Relaxed surfaces of CuS (R-3m)

Miller indices refer to the conventional cell with roughly a = 3.7 Å, c = 67.8 Å. A slab's termination, or an adsorbate's site, needn't be the most stable one. Unless it was free, the lattice is the bulk crystal's, which may come from another functional.

A (0001) slab (8 Cu and 8 S atoms), relaxed in r2SCAN:
16
Lattice="3.7545 0 0 -1.8772 3.2515 0 0 0 33.9656" pbc="T T F"
Cu 0 0 7.166
S 0 2.168 7.384
S 0 2.168 9.568
Cu 1.877 1.084 10.325
S 1.877 1.084 12.543
Cu 0 0 13.146
S 0 0 15.471
Cu 0 2.168 16.085
Cu 0 0 17.88
S 0 2.168 18.494
Cu 0 2.168 20.819
S 1.877 1.084 21.423
Cu 1.877 1.084 23.64
S 0 0 24.397
S 0 0 26.582
Cu 0 2.168 26.8

A (0001) slab (8 Cu and 8 S atoms), relaxed in r2SCAN:
16
Lattice="3.7545 0 0 -1.8772 3.2515 0 0 0 34.7442" pbc="T T F"
Cu 0 0 7.518
S 0 2.168 7.494
Cu 0 2.168 9.83
S 1.877 1.084 10.596
Cu 1.877 1.084 12.801
S 0 0 13.559
S 0 0 15.741
Cu 0 2.168 16.086
Cu 0 2.168 18.658
S 1.877 1.084 19.003
S 1.877 1.084 21.185
Cu 0 0 21.944
S 0 0 24.148
Cu 0 2.168 24.915
Cu 1.877 1.084 27.226
S 0 2.168 27.251
